Relaxed structures: Fm-3m Rh(110) on P42/mnm MoO2(100)

4 cells of Rh(110) on 3 of MoO2(100), with [1-10] along [001]; the film is strained by +0.8% and −2.9% in the plane and +1.2% along its normal. The learned potential PET-MAD placed the film on the substrate, for up to three pairs of terminations. DFT then relaxed up to 6 Å on each side of the interface, with the rest of the substrate held and the rest of the film rigid, and the same atoms of each slab alone.

The interface (Mo15O30Rh36), relaxed in r2SCAN+rVV10:
81
Lattice="2.7057 0 0 0 14.7359 0 0 0 38.4" pbc="T T F"
O 1.347 0.172 7.222
O 1.347 5.083 7.222
O 1.347 9.995 7.222
Mo 2.702 0.019 8.562
Mo 2.702 4.931 8.562
Mo 2.702 9.843 8.562
O 1.351 3.776 9.434
O 1.351 8.688 9.434
O 1.351 13.6 9.434
O 0.001 1.397 9.806
O 0.001 6.309 9.806
O 0.001 11.221 9.806
Mo 1.352 2.443 10.978
Mo 1.352 7.355 10.978
Mo 1.352 12.267 10.978
O 2.705 3.531 11.982
O 2.705 8.443 11.982
O 2.705 13.355 11.982
O 1.353 1.068 12.304
O 1.353 5.98 12.304
O 1.353 10.892 12.304
Mo 0 0 13.395
Mo 0 4.912 13.395
Mo 0 9.824 13.395
O 1.353 3.795 14.374
O 1.353 8.693 14.38
O 1.353 13.628 14.441
O 2.705 1.366 14.764
O 2.705 6.271 14.802
O 2.705 11.166 14.79
Mo 1.353 2.482 15.811
Mo 1.352 12.283 15.833
Mo 1.353 7.419 15.883
O 2.705 3.681 16.681
O 2.705 8.552 16.718
O 2.705 13.411 16.837
O 1.352 1.125 17.245
O 1.352 6.042 17.341
O 1.352 10.966 17.347
Mo 2.705 4.829 18.279
Mo 2.704 14.723 18.254
Mo 2.705 10.077 18.553
O 1.352 3.432 18.783
O 1.352 8.673 18.855
O 1.352 13.499 19.177
Rh 1.351 11.611 20.275
Rh 1.351 0.38 20.473
Rh 1.351 4.277 20.544
Rh 1.351 7.695 20.554
Rh 2.703 9.75 21.578
Rh 2.704 2.26 21.773
Rh 2.704 6.017 21.929
Rh 2.704 13.301 21.914
Rh 1.351 7.932 23.148
Rh 1.351 0.461 23.171
Rh 1.351 4.124 23.155
Rh 1.351 11.453 23.152
Rh 2.703 2.296 24.531
Rh 2.703 5.997 24.544
Rh 2.703 13.34 24.536
Rh 2.703 9.674 24.561
Rh 1.351 0.457 25.896
Rh 1.351 4.141 25.896
Rh 1.351 7.825 25.896
Rh 1.351 11.509 25.896
Rh 2.704 2.299 27.2
Rh 2.704 5.983 27.2
Rh 2.704 9.667 27.2
Rh 2.704 13.351 27.2
Rh 1.351 0.458 28.582
Rh 1.351 4.142 28.582
Rh 1.351 7.826 28.582
Rh 1.351 11.51 28.582
Rh 2.704 2.299 29.952
Rh 2.704 5.983 29.952
Rh 2.704 9.667 29.952
Rh 2.704 13.351 29.952
Rh 1.355 0.455 31.182
Rh 1.355 4.139 31.182
Rh 1.355 7.823 31.182
Rh 1.355 11.507 31.182

The strained slab of Fm-3m Rh(110) alone (Rh36), relaxed in r2SCAN+rVV10:
36
Lattice="2.7057 0 0 0 14.7359 0 0 0 24" pbc="T T F"
Rh 1.346 0.448 6.694
Rh 1.346 4.132 6.694
Rh 1.346 7.816 6.694
Rh 1.346 11.5 6.694
Rh 2.699 2.29 7.939
Rh 2.699 5.974 7.939
Rh 2.699 9.658 7.939
Rh 2.699 13.342 7.939
Rh 1.346 0.448 9.29
Rh 1.346 4.132 9.29
Rh 1.346 7.816 9.29
Rh 1.346 11.5 9.29
Rh 2.699 2.291 10.672
Rh 2.699 5.974 10.672
Rh 2.699 9.659 10.672
Rh 2.699 13.343 10.672
Rh 1.346 0.449 12.011
Rh 1.346 4.133 12.011
Rh 1.346 7.817 12.011
Rh 1.346 11.501 12.011
Rh 2.699 2.291 13.315
Rh 2.699 5.974 13.315
Rh 2.699 9.659 13.315
Rh 2.699 13.342 13.315
Rh 1.347 0.449 14.698
Rh 1.347 4.133 14.698
Rh 1.347 7.817 14.698
Rh 1.347 11.501 14.698
Rh 2.7 2.29 16.067
Rh 2.7 5.974 16.067
Rh 2.7 9.658 16.067
Rh 2.7 13.342 16.067
Rh 1.35 0.446 17.297
Rh 1.35 4.13 17.297
Rh 1.35 7.814 17.297
Rh 1.35 11.498 17.297
